Relaxed structures from a DFT study of interstitial H in amorphous InGaZnO4 of low density (5.24 g/cm³)

They can include metastable forms and reference structures, such as a clean host or a free molecule. Learned potentials proposed many of the starting structures, and made any amorphous part.

A periodic cell (24 Ga, 1 H, 24 In, 96 O and 24 Zn atoms, charge +1), relaxed in r2SCAN:
169
Lattice="13.3354 0 0 0 13.3354 0 0 0 13.3354" pbc="T T T"
O 13.191 5.056 0.037
Ga 11.086 1.243 0.101
O 6.237 8.879 0.143
O 9.327 1.838 0.356
In 12.927 9.727 0.356
O 4.498 3.321 0.496
Zn 7.43 7.29 0.518
O 4.405 11.209 0.503
O 6.66 0.52 0.568
Ga 5.55 4.863 0.632
In 1.081 6.597 0.576
Ga 8.905 3.608 0.67
O 3.107 6.902 0.653
Zn 5.003 12.942 0.728
Zn 0.07 3.409 0.909
O 10.94 9.94 0.926
O 7.096 3.829 1.144
Ga 1.991 0.892 1.243
Zn 5.894 2.193 1.219
O 1.737 2.689 1.435
O 8.789 12.381 1.459
O 11.583 0.206 1.585
O 0.078 8.122 1.612
In 5.671 10.027 1.747
O 3.702 0.552 1.796
In 10.7 11.677 1.948
In 3.313 3.766 2.227
O 12.088 2.858 2.25
O 4.87 5.259 2.335
O 7.785 6.681 2.305
O 9.422 4.185 2.36
O 4.095 8.868 2.437
O 13.143 10.733 2.441
O 0.837 0.292 2.613
O 1.874 5.393 2.612
In 7.471 0.03 2.671
Ga 12.537 1.182 2.834
In 3.609 6.849 2.778
Zn 7.588 4.845 2.931
O 5.901 11.891 2.925
O 5.984 1.466 3.167
Ga 11.016 4.085 3.192
Ga 13.322 9.004 3.233
O 7.087 9.385 3.225
Ga 0.919 11.914 3.327
O 12.245 5.471 3.41
O 2.722 11.519 3.37
Ga 3.147 9.766 3.721
In 4.244 13.052 3.733
Ga 7.709 7.735 3.794
Ga 0.63 4.901 3.881
O 10.425 11.362 3.974
O 1.616 8.834 4.065
O 3.919 3.139 4.17
O 11.968 0.995 4.539
Ga 5.703 2.708 4.546
O 0.695 3.159 4.497
O 12.146 8.544 4.535
O 6.822 4.14 4.571
O 8.209 0.273 4.685
Zn 10.531 9.597 4.804
In 6.545 10.63 4.773
O 10.81 3.594 4.936
O 3.522 6.957 4.884
O 9.19 8.148 4.865
Zn 12.118 6.631 4.98
O 6.597 6.884 5.017
O 4.452 9.876 4.997
O 2.945 0.467 5.13
O 0.341 11.88 5.082
Ga 9.551 12.4 5.214
In 2.429 2.409 5.398
Zn 12.372 2.665 5.543
O 0.652 5.853 5.498
Zn 1.809 7.517 5.574
O 5.521 12.312 5.673
Ga 12.482 13.104 5.776
O 8.259 11.278 5.864
In 5.027 7.854 6.043
Ga 6.885 0.187 6.097
O 5.848 1.747 6.13
Ga 6.909 5.286 6.093
O 8.756 5.524 6.227
Zn 1.817 12.681 6.184
Zn 9.754 3.908 6.399
Ga 9.501 7.157 6.413
O 10.831 12.756 6.511
O 11.296 6.821 6.746
O 6.403 9.525 6.659
O 0.384 0.509 6.931
O 10.52 9.783 6.868
Zn 0.691 4.562 7.025
In 4.511 10.726 6.964
O 0.968 8.323 7.13
O 1.925 3.05 7.259
O 12.561 3.082 7.419
In 8.354 9.907 7.42
O 6.998 3.997 7.506
O 5.76 6.32 7.48
In 12.218 8.59 7.459
O 3.796 8.784 7.496
O 2.601 11.599 7.524
O 7.531 0.15 7.825
Zn 11.207 11.397 7.817
O 8.7 7.918 7.894
Zn 1.463 10.101 8.011
Ga 0.804 1.8 8.207
O 9.693 3.202 8.151
In 5.873 2.264 8.259
O 12.871 10.443 8.335
O 0.729 5.437 8.693
Zn 4.429 5.407 8.684
O 4.438 3.588 8.946
Ga 8.203 4.059 8.943
In 7.151 7.037 8.903
In 1.571 7.268 8.934
Ga 11.568 2.794 9.008
O 4.789 11.042 9.024
In 8.843 1.168 9.091
O 5.125 0.52 9.237
O 2.265 1.08 9.161
Zn 12.239 5.727 9.182
O 7.987 10.753 9.283
In 3.355 12.711 9.255
O 10.807 1.157 9.423
O 12.611 7.643 9.391
O 3.508 6.779 9.538
In 4.223 8.815 9.561
In 6.457 12.28 9.601
O 7.452 2.554 9.716
O 2.004 9.215 9.708
O 10.811 11.653 9.694
O 13.207 2.083 9.8
Zn 3.068 2.704 9.819
O 8.255 5.616 9.898
O 11.385 4.312 10.041
O 6.224 8.364 10.121
Zn 12.505 10.678 10.266
Ga 9.205 11.517 10.463
Zn 11.716 0.009 10.633
O 8.213 13.132 10.694
O 0.021 12.342 10.781
Ga 12.372 7.798 11.229
O 3.061 12.023 11.239
O 2.204 3.048 11.485
O 6.034 11.288 11.48
Zn 0.611 1.921 11.586
Zn 9.19 6.222 11.551
O 11.149 6.557 11.625
In 7.149 9.472 11.642
O 3.894 9.114 11.731
Zn 1.91 9.155 11.661
O 11.829 9.506 11.699
Ga 4.329 10.912 12.042
Ga 1.361 12.236 12.003
In 11.598 4.537 12.119
O 0.646 7.757 12.143
O 8.817 10.761 12.075
H 2.799 3.105 12.247
O 8.617 7.944 12.345
O 10.606 13.226 12.28
O 9.567 4.6 12.644
O 12.292 2.481 12.722
Zn 10.003 9.32 12.712
O 1.227 10.594 12.822
O 1.31 0.491 12.916
O 5.961 6.26 12.943
In 8.504 13.261 12.859
Zn 4.567 7.67 12.967

A periodic cell (24 Ga, 1 H, 24 In, 96 O and 24 Zn atoms, charge +1), relaxed in HSE06:
169
Lattice="13.3354 0 0 0 13.3354 0 0 0 13.3354" pbc="T T T"
Ga 11.078 1.264 0.114
O 13.204 5.048 0.051
O 6.234 8.884 0.166
O 9.325 1.883 0.362
In 12.907 9.83 0.378
O 6.625 0.561 0.533
O 4.489 3.344 0.511
In 1.082 6.613 0.494
Zn 7.42 7.286 0.538
O 4.441 11.217 0.482
Ga 5.531 4.885 0.649
Ga 8.909 3.65 0.688
O 3.083 6.919 0.677
Zn 4.976 12.969 0.729
Zn 0.07 3.41 0.946
O 10.922 10.012 0.901
O 7.101 3.877 1.141
Zn 5.913 2.239 1.21
Ga 1.98 0.888 1.261
O 8.714 12.435 1.416
O 1.741 2.682 1.462
O 0.064 8.139 1.5
O 11.532 0.201 1.593
O 3.677 0.524 1.831
In 5.655 10.033 1.754
In 10.581 11.711 1.922
In 3.308 3.775 2.241
O 12.077 2.836 2.265
O 4.843 5.278 2.34
O 7.786 6.702 2.331
O 9.429 4.201 2.376
O 13.19 10.701 2.427
O 4.104 8.862 2.451
O 0.8 0.265 2.594
In 7.426 0.052 2.67
O 1.889 5.375 2.652
Ga 12.508 1.154 2.84
In 3.578 6.851 2.795
O 5.874 11.912 2.927
Zn 7.598 4.864 2.95
O 6.013 1.525 3.139
Ga 11.015 4.064 3.217
Ga 0.006 8.958 3.161
O 7.066 9.412 3.234
Ga 0.909 11.901 3.331
O 12.251 5.437 3.431
O 2.703 11.49 3.387
Ga 3.14 9.74 3.731
In 4.202 13.01 3.745
Ga 7.696 7.763 3.806
Ga 0.638 4.891 3.905
O 10.385 11.365 3.94
O 1.623 8.762 4.006
O 3.913 3.137 4.172
O 12.139 8.523 4.433
Ga 5.7 2.726 4.54
O 0.701 3.159 4.531
O 11.975 0.986 4.551
O 6.806 4.164 4.582
O 8.197 0.266 4.666
Zn 10.56 9.593 4.782
In 6.525 10.645 4.778
O 10.79 3.558 4.949
O 3.533 6.98 4.897
O 9.178 8.177 4.866
Zn 12.131 6.643 4.968
O 6.606 6.903 5.037
O 4.434 9.892 5.007
O 2.925 0.462 5.122
O 0.333 11.879 5.08
Ga 9.539 12.396 5.202
In 2.438 2.404 5.397
O 0.655 5.846 5.513
Zn 12.369 2.661 5.558
Zn 1.802 7.508 5.583
O 5.516 12.32 5.675
Ga 12.478 13.093 5.783
O 8.239 11.297 5.858
Ga 6.877 0.205 6.08
O 5.835 1.759 6.113
Ga 6.92 5.296 6.106
In 5.039 7.853 6.053
O 8.763 5.544 6.231
Zn 1.806 12.678 6.196
Zn 9.737 3.916 6.411
Ga 9.499 7.181 6.401
O 10.828 12.721 6.493
O 6.402 9.535 6.637
O 11.292 6.859 6.714
O 10.534 9.775 6.854
O 0.366 0.481 6.954
Zn 0.713 4.544 7.043
In 4.51 10.715 6.97
O 0.964 8.317 7.146
O 1.929 3.014 7.256
O 12.57 3.072 7.438
In 8.352 9.913 7.385
O 7.026 3.988 7.503
O 5.789 6.316 7.495
In 12.216 8.579 7.494
O 3.834 8.778 7.506
O 2.606 11.59 7.525
O 7.507 0.251 7.81
Zn 11.197 11.381 7.83
O 8.694 7.94 7.881
Zn 1.457 10.096 8.022
Ga 0.806 1.776 8.216
O 9.706 3.223 8.175
In 5.905 2.25 8.251
O 12.861 10.424 8.36
O 0.76 5.444 8.697
Zn 4.446 5.391 8.694
O 4.467 3.565 8.93
In 7.172 7.048 8.901
Ga 11.576 2.777 9.021
Ga 8.208 4.065 8.951
In 1.579 7.268 8.963
O 4.791 11.049 9.013
In 8.834 1.183 9.103
O 5.131 0.518 9.247
O 2.274 1.057 9.161
Zn 12.281 5.696 9.22
O 7.999 10.854 9.184
In 3.369 12.702 9.248
O 10.789 1.149 9.412
O 12.594 7.624 9.387
O 3.523 6.776 9.526
In 4.238 8.798 9.562
In 6.447 12.28 9.603
O 7.46 2.567 9.731
O 2.03 9.208 9.699
O 10.804 11.646 9.711
O 13.203 2.035 9.806
Zn 3.114 2.664 9.818
O 8.263 5.629 9.891
O 11.433 4.28 10.077
O 6.251 8.382 10.104
Zn 12.493 10.68 10.288
Ga 9.18 11.519 10.446
Zn 11.691 0.008 10.643
O 8.199 13.137 10.708
O 13.33 12.338 10.833
Ga 12.413 7.77 11.23
O 3.07 12.012 11.229
O 2.24 3.025 11.478
O 6.048 11.253 11.453
Zn 0.63 1.925 11.591
Zn 9.212 6.215 11.555
O 11.178 6.545 11.632
Zn 1.919 9.142 11.655
O 3.908 9.112 11.724
In 7.142 9.435 11.673
O 11.888 9.466 11.734
O 0.752 7.62 11.978
O 8.829 10.663 11.996
Ga 4.347 10.907 12.028
Ga 1.378 12.233 12
In 11.615 4.534 12.142
H 2.824 3.098 12.242
O 10.56 13.273 12.286
O 8.617 7.909 12.376
O 12.304 2.477 12.744
O 9.596 4.606 12.659
Zn 10.022 9.283 12.695
In 8.469 0.048 12.843
O 1.226 10.58 12.8
O 1.343 0.478 12.923
O 5.941 6.27 12.954
Zn 4.55 7.671 12.982

A periodic cell (24 Ga, 24 In, 96 O and 24 Zn atoms), relaxed in r2SCAN:
168
Lattice="13.3354 0 0 0 13.3354 0 0 0 13.3354" pbc="T T T"
Ga 11.094 1.226 0.132
O 13.217 5.073 0.106
O 6.204 8.936 0.159
In 12.88 9.653 0.243
O 9.334 1.81 0.381
O 6.713 0.498 0.533
O 4.62 3.306 0.506
O 4.441 11.304 0.527
Ga 8.99 3.604 0.588
Ga 5.591 4.893 0.6
In 1.101 6.63 0.578
O 3.12 6.938 0.627
Zn 7.376 7.36 0.563
Zn 5.017 13.045 0.846
Zn 0.133 3.374 0.874
O 10.91 9.895 0.855
O 7.199 3.921 1.045
Zn 6.092 2.243 1.154
Ga 2.015 0.883 1.298
O 1.78 2.683 1.485
O 8.808 12.311 1.496
O 11.528 0.195 1.643
O 0.112 8.167 1.608
In 5.596 10.044 1.768
O 3.69 0.526 1.956
In 10.743 11.598 1.973
O 12.1 2.864 2.202
In 3.391 3.751 2.183
O 9.552 4.307 2.216
O 4.907 5.284 2.31
O 7.706 6.724 2.357
O 12.926 10.761 2.417
O 4.018 8.9 2.477
O 0.78 0.325 2.617
O 1.973 5.413 2.631
In 7.525 0.036 2.683
In 3.649 6.865 2.747
Zn 7.727 4.839 2.833
Ga 12.488 1.21 2.852
O 5.911 11.927 2.944
O 6.235 1.61 3.048
O 2.474 11.425 3.019
Ga 11.092 4.137 3.153
Ga 13.195 9.033 3.206
O 12.34 5.525 3.343
O 6.869 9.319 3.319
Ga 0.747 11.922 3.258
Ga 2.974 9.763 3.693
In 4.059 12.668 3.783
Ga 0.696 4.942 3.87
Ga 7.572 7.71 3.887
O 10.42 11.344 4.01
O 3.996 3.116 4.144
O 1.443 8.907 4.143
O 0.746 3.177 4.407
O 6.952 4.072 4.433
O 11.994 8.526 4.447
Ga 5.782 2.676 4.474
O 12.015 1.037 4.595
O 8.2 0.209 4.737
O 3.527 7.23 4.846
O 4.174 10.574 4.83
In 6.506 10.72 4.781
O 10.887 3.646 4.874
Zn 12.114 6.646 4.93
O 9.044 8.197 4.909
Zn 10.434 9.584 4.875
O 2.922 0.361 5.139
O 0.281 11.883 5.053
O 6.599 6.761 5.213
In 2.447 2.335 5.251
Ga 9.507 12.333 5.26
Zn 12.457 2.734 5.501
O 0.685 5.871 5.504
Zn 1.768 7.573 5.606
O 8.306 11.078 5.832
O 5.635 12.377 5.842
Ga 12.425 13.085 5.799
Ga 7.202 5.111 5.925
O 8.988 5.452 6.023
Ga 6.934 0.286 6.195
O 5.975 1.893 6.172
Zn 1.74 12.617 6.182
In 4.987 7.686 6.259
Ga 9.429 7.166 6.403
O 6.226 9.485 6.532
O 10.799 12.688 6.539
Zn 10.486 4.357 6.608
O 11.232 6.791 6.66
In 4.44 10.765 6.931
O 0.312 0.415 7.021
O 10.43 9.609 6.986
O 1.826 2.891 7.109
Zn 0.731 4.603 7.06
O 0.915 8.283 7.188
O 12.339 3.583 7.283
In 8.206 9.768 7.425
O 3.675 8.86 7.476
O 6.967 4.311 7.574
In 12.162 8.437 7.603
O 2.553 11.638 7.577
O 7.754 0.093 7.828
O 8.414 7.753 7.832
Zn 11.133 11.274 7.803
O 5.247 6.429 7.895
Zn 1.408 10.107 7.996
Ga 1.018 1.619 8.214
In 5.808 2.459 8.287
O 9.87 3.54 8.305
O 12.806 10.387 8.334
O 1.595 5.297 8.644
Ga 8.271 4.167 8.935
Ga 11.643 3.071 9.033
Zn 3.875 5.445 8.973
In 6.905 6.882 8.998
O 4.841 11.067 8.98
O 5.209 0.558 9.106
In 8.924 1.212 9.134
In 1.494 7.351 9.072
O 4.378 3.633 9.165
O 2.369 1.064 9.333
O 7.997 10.727 9.258
In 3.448 12.696 9.268
O 12.756 7.551 9.43
In 6.523 12.32 9.536
O 10.858 1.44 9.59
O 13.333 2.251 9.582
O 7.489 2.615 9.576
In 4.176 8.875 9.572
O 1.982 9.384 9.731
O 10.807 11.779 9.658
Zn 0.718 4.273 10.05
O 8.192 5.649 9.999
O 3.336 6.962 9.996
Zn 3.083 2.713 10.128
O 6.185 8.437 10.118
O 12.115 4.473 10.187
Zn 12.519 10.752 10.252
Ga 9.214 11.516 10.424
Zn 11.671 0.071 10.641
O 8.254 13.153 10.673
O 0.015 12.449 10.767
Ga 12.325 7.749 11.174
O 1.826 3.383 11.345
O 3.084 12.083 11.26
O 6.047 11.36 11.445
Zn 0.604 1.928 11.635
Zn 9.155 6.266 11.595
In 7.112 9.514 11.639
O 11.782 9.507 11.578
Zn 1.908 9.199 11.67
O 3.885 9.22 11.768
O 11.065 6.696 11.885
O 8.815 10.79 12.049
Ga 1.365 12.278 11.991
Ga 4.36 10.998 12.075
In 11.628 4.656 12.17
O 0.576 7.845 12.194
O 10.624 13.199 12.312
O 8.539 7.976 12.36
O 9.579 4.514 12.477
Zn 9.986 9.28 12.645
O 12.307 2.445 12.731
O 1.162 10.645 12.798
O 1.372 0.524 12.931
O 5.956 6.31 12.92
Zn 4.537 7.684 12.864
In 8.532 13.163 12.875

A periodic cell (24 Ga, 24 In, 96 O and 24 Zn atoms), relaxed in HSE06:
168
Lattice="13.3354 0 0 0 13.3354 0 0 0 13.3354" pbc="T T T"
Ga 11.088 1.244 0.14
O 13.208 5.077 0.127
O 6.21 8.937 0.19
In 12.846 9.786 0.275
O 9.331 1.852 0.367
O 6.679 0.538 0.51
O 4.6 3.33 0.536
In 1.094 6.653 0.49
O 4.477 11.293 0.517
Ga 8.981 3.638 0.601
Ga 5.568 4.91 0.629
Zn 7.374 7.349 0.583
O 3.09 6.959 0.667
O 10.874 9.964 0.839
Zn 5 13.051 0.817
Zn 0.128 3.383 0.903
O 7.191 3.951 1.049
Zn 6.087 2.275 1.156
Ga 2.007 0.891 1.296
O 1.782 2.685 1.502
O 0.083 8.192 1.487
O 8.749 12.372 1.472
O 11.492 0.199 1.648
In 5.598 10.044 1.786
O 3.673 0.5 1.944
In 10.652 11.636 1.956
O 12.091 2.851 2.216
In 3.38 3.763 2.212
O 9.545 4.308 2.233
O 4.882 5.304 2.327
O 7.713 6.736 2.383
O 12.939 10.747 2.388
O 4.049 8.89 2.51
O 0.755 0.302 2.58
In 7.481 0.051 2.696
O 1.989 5.394 2.684
In 3.618 6.866 2.777
Ga 12.476 1.193 2.851
Zn 7.722 4.849 2.854
O 6.244 1.645 3.047
O 2.46 11.398 3.005
O 5.889 11.94 2.962
Ga 13.211 8.999 3.129
Ga 11.081 4.118 3.167
Ga 0.739 11.91 3.24
O 6.88 9.344 3.333
O 12.331 5.49 3.37
Ga 2.978 9.752 3.698
In 4.016 12.654 3.756
Ga 0.693 4.932 3.893
Ga 7.579 7.731 3.903
O 10.4 11.349 3.979
O 1.458 8.832 4.058
O 3.99 3.11 4.157
O 0.746 3.171 4.433
O 11.995 8.514 4.351
Ga 5.779 2.684 4.49
O 6.943 4.085 4.458
O 12.028 1.021 4.593
O 8.194 0.208 4.73
Zn 10.462 9.578 4.849
O 4.144 10.604 4.841
In 6.497 10.736 4.787
O 10.844 3.601 4.875
Zn 12.122 6.664 4.921
O 3.546 7.243 4.872
O 9.06 8.191 4.917
O 0.294 11.88 5.034
O 2.913 0.367 5.11
O 6.621 6.767 5.224
Ga 9.514 12.339 5.243
In 2.449 2.337 5.266
Zn 12.441 2.727 5.498
O 0.678 5.871 5.511
Zn 1.77 7.565 5.607
O 8.305 11.097 5.807
Ga 12.443 13.073 5.793
O 5.657 12.354 5.889
Ga 7.195 5.116 5.955
O 8.977 5.461 6.131
Ga 6.938 0.286 6.198
O 5.949 1.87 6.167
Zn 1.757 12.612 6.175
In 5.017 7.686 6.267
Ga 9.454 7.18 6.419
O 6.245 9.486 6.512
O 10.814 12.675 6.513
Zn 10.416 4.256 6.617
O 11.255 6.854 6.643
In 4.459 10.759 6.939
O 0.322 0.393 7.018
O 10.461 9.642 6.955
O 1.799 2.881 7.105
Zn 0.688 4.599 7.074
O 0.933 8.298 7.189
O 12.295 3.558 7.291
In 8.23 9.801 7.386
O 3.734 8.856 7.485
O 6.968 4.226 7.555
In 12.182 8.467 7.602
O 2.572 11.634 7.572
O 7.743 0.171 7.839
O 8.467 7.816 7.848
Zn 11.14 11.29 7.816
O 5.372 6.42 7.875
Zn 1.42 10.108 8.011
Ga 1.012 1.603 8.212
In 5.82 2.425 8.291
O 9.825 3.478 8.337
O 12.817 10.4 8.345
O 1.524 5.307 8.652
Ga 8.234 4.162 8.942
Ga 11.63 3.037 9.047
Zn 3.994 5.447 8.959
In 6.972 6.965 9.01
O 4.838 11.072 8.984
O 5.209 0.547 9.13
O 4.38 3.614 9.126
In 1.493 7.339 9.084
In 8.904 1.25 9.163
O 8.004 10.806 9.175
O 2.376 1.049 9.31
In 3.454 12.69 9.265
O 12.75 7.581 9.408
In 6.515 12.318 9.543
O 10.841 1.41 9.6
O 13.323 2.225 9.576
O 7.461 2.627 9.629
In 4.186 8.876 9.574
O 2.009 9.365 9.723
O 10.803 11.745 9.683
O 3.374 6.954 9.914
Zn 0.701 4.264 10.05
O 8.203 5.664 9.974
Zn 3.09 2.703 10.108
O 6.202 8.469 10.131
O 12.092 4.425 10.213
Zn 12.521 10.741 10.263
Ga 9.188 11.515 10.412
Zn 11.639 0.043 10.662
O 8.245 13.155 10.695
O 13.333 12.438 10.809
Ga 12.371 7.729 11.167
O 1.829 3.371 11.323
O 3.092 12.07 11.255
O 6.055 11.337 11.438
Zn 0.61 1.929 11.641
Zn 9.174 6.26 11.585
O 11.86 9.48 11.631
Zn 1.909 9.183 11.662
In 7.109 9.495 11.687
O 3.893 9.209 11.77
O 11.089 6.698 11.863
O 0.7 7.683 12.013
O 8.826 10.703 11.985
Ga 1.38 12.274 11.986
Ga 4.371 10.983 12.067
In 11.636 4.666 12.182
O 10.587 13.221 12.335
O 8.539 7.942 12.387
O 9.6 4.535 12.502
Zn 10.003 9.243 12.631
O 12.317 2.439 12.752
O 1.166 10.632 12.782
O 1.398 0.515 12.926
O 5.932 6.317 12.945
Zn 4.522 7.689 12.904
In 8.505 13.272 12.871

A periodic cell (24 Ga, 1 H, 24 In, 96 O and 24 Zn atoms, charge +1), relaxed in r2SCAN:
169
Lattice="13.3354 0 0 0 13.3354 0 0 0 13.3354" pbc="T T T"
Ga 11.072 1.246 0.118
O 6.194 8.907 0.161
In 12.903 9.652 0.262
O 9.316 1.834 0.392
O 4.518 3.347 0.508
O 4.365 11.252 0.506
O 6.668 0.53 0.567
In 1.091 6.619 0.595
O 3.124 6.856 0.643
Zn 7.401 7.332 0.553
Ga 8.9 3.605 0.688
Ga 5.563 4.887 0.654
Zn 5.004 12.97 0.73
Zn 0.052 3.408 0.913
O 10.938 9.929 0.87
Ga 2.007 0.929 1.229
Zn 5.903 2.211 1.224
O 7.106 3.849 1.17
O 1.74 2.719 1.42
O 8.797 12.359 1.469
O 11.563 0.2 1.595
O 0.093 8.134 1.608
O 3.705 0.58 1.8
In 5.603 10.052 1.755
In 10.725 11.639 1.942
In 3.318 3.787 2.22
O 12.092 2.872 2.27
O 7.789 6.708 2.323
O 9.444 4.216 2.36
O 4.88 5.276 2.357
O 4.021 8.883 2.42
O 13.105 10.766 2.387
O 0.831 0.311 2.568
O 1.876 5.404 2.636
In 7.476 0.036 2.661
Ga 12.527 1.182 2.824
In 3.612 6.856 2.784
O 5.883 11.917 2.919
Zn 7.611 4.871 2.952
O 5.993 1.479 3.155
Ga 11.021 4.094 3.226
Ga 13.298 9.05 3.198
O 7.019 9.404 3.212
O 2.706 11.533 3.342
Ga 0.906 11.925 3.267
O 12.269 5.471 3.397
Ga 3.104 9.776 3.73
In 4.231 13.06 3.733
Ga 7.659 7.769 3.801
Ga 0.642 4.91 3.914
O 10.417 11.378 3.981
O 1.557 8.889 4.1
O 3.921 3.141 4.16
O 12.078 8.55 4.42
O 11.975 1.017 4.537
Ga 5.712 2.72 4.529
O 0.718 3.174 4.546
O 6.808 4.16 4.566
O 8.205 0.303 4.669
Zn 10.539 9.617 4.836
In 6.527 10.65 4.77
Zn 12.106 6.673 4.931
O 3.48 6.992 4.88
O 9.079 8.288 4.896
O 10.822 3.618 4.976
O 6.543 6.893 5.001
O 4.428 9.9 4.981
O 0.315 11.878 5.021
O 2.915 0.454 5.125
Ga 9.524 12.415 5.203
In 2.462 2.408 5.403
O 0.632 5.85 5.539
Zn 12.377 2.673 5.552
Zn 1.772 7.541 5.586
O 5.513 12.337 5.676
Ga 12.436 13.065 5.728
O 8.206 11.354 5.903
Ga 6.891 0.205 6.09
O 5.841 1.767 6.113
Ga 6.91 5.302 6.085
O 8.75 5.597 6.071
In 5.001 7.85 6.051
Zn 1.781 12.644 6.147
Ga 9.454 7.232 6.38
Zn 9.867 4.12 6.471
O 10.804 12.746 6.505
O 11.237 6.873 6.635
O 6.381 9.535 6.639
O 0.309 0.406 6.947
O 10.5 9.749 6.905
In 4.489 10.727 6.946
Zn 0.704 4.571 7.056
O 0.938 8.296 7.154
O 1.948 2.936 7.306
O 12.604 3.106 7.435
In 8.329 9.909 7.401
O 7.117 4.012 7.491
O 5.735 6.298 7.482
O 3.79 8.785 7.498
O 2.573 11.581 7.499
In 12.175 8.474 7.608
O 7.526 0.308 7.832
Zn 11.204 11.365 7.793
O 8.65 7.917 7.899
Zn 1.419 10.088 7.996
Ga 0.726 1.708 8.157
In 5.967 2.28 8.235
O 9.845 3.517 8.274
O 12.832 10.411 8.354
O 1.364 5.263 8.703
Zn 4.329 5.45 8.729
O 4.51 3.618 8.893
In 7.09 7.06 8.914
Ga 11.557 3.02 9.048
Ga 8.225 4.136 8.991
In 1.563 7.288 8.978
O 4.793 11.068 9.001
O 5.101 0.554 9.198
O 2.165 0.99 9.191
In 8.883 1.179 9.166
O 7.968 10.829 9.229
In 3.351 12.689 9.229
Zn 3.022 2.666 9.4
O 12.807 7.592 9.422
O 10.839 1.355 9.515
O 3.535 6.851 9.646
In 4.216 8.87 9.57
In 6.436 12.322 9.606
O 7.518 2.6 9.728
O 2.034 9.282 9.702
O 10.785 11.753 9.663
O 13.291 2.231 9.777
O 8.194 5.676 9.964
Zn 0.528 4.275 10.065
O 6.223 8.44 10.112
O 11.945 4.428 10.207
Zn 12.483 10.715 10.268
Ga 9.185 11.522 10.437
Zn 11.647 0.038 10.642
O 8.202 13.15 10.701
O 13.315 12.413 10.787
O 1.965 3.291 11.109
Ga 12.347 7.72 11.164
O 3.048 12.028 11.218
O 6.01 11.324 11.484
Zn 0.576 1.821 11.596
Zn 9.143 6.268 11.595
Zn 1.888 9.163 11.638
O 11.797 9.475 11.609
In 7.118 9.502 11.674
H 2.513 3.699 11.793
O 3.875 9.138 11.755
O 11.067 6.679 11.872
O 8.815 10.769 12.049
Ga 1.352 12.245 11.976
Ga 4.306 10.933 12.053
In 11.557 4.643 12.217
O 0.595 7.807 12.191
O 10.582 13.236 12.291
O 8.554 7.979 12.366
O 9.52 4.572 12.616
O 12.3 2.459 12.749
Zn 10.007 9.286 12.657
O 1.188 10.614 12.787
O 1.379 0.529 12.868
In 8.5 13.237 12.877
O 5.965 6.28 12.956
Zn 4.554 7.675 12.953
O 13.319 5.025 13.279
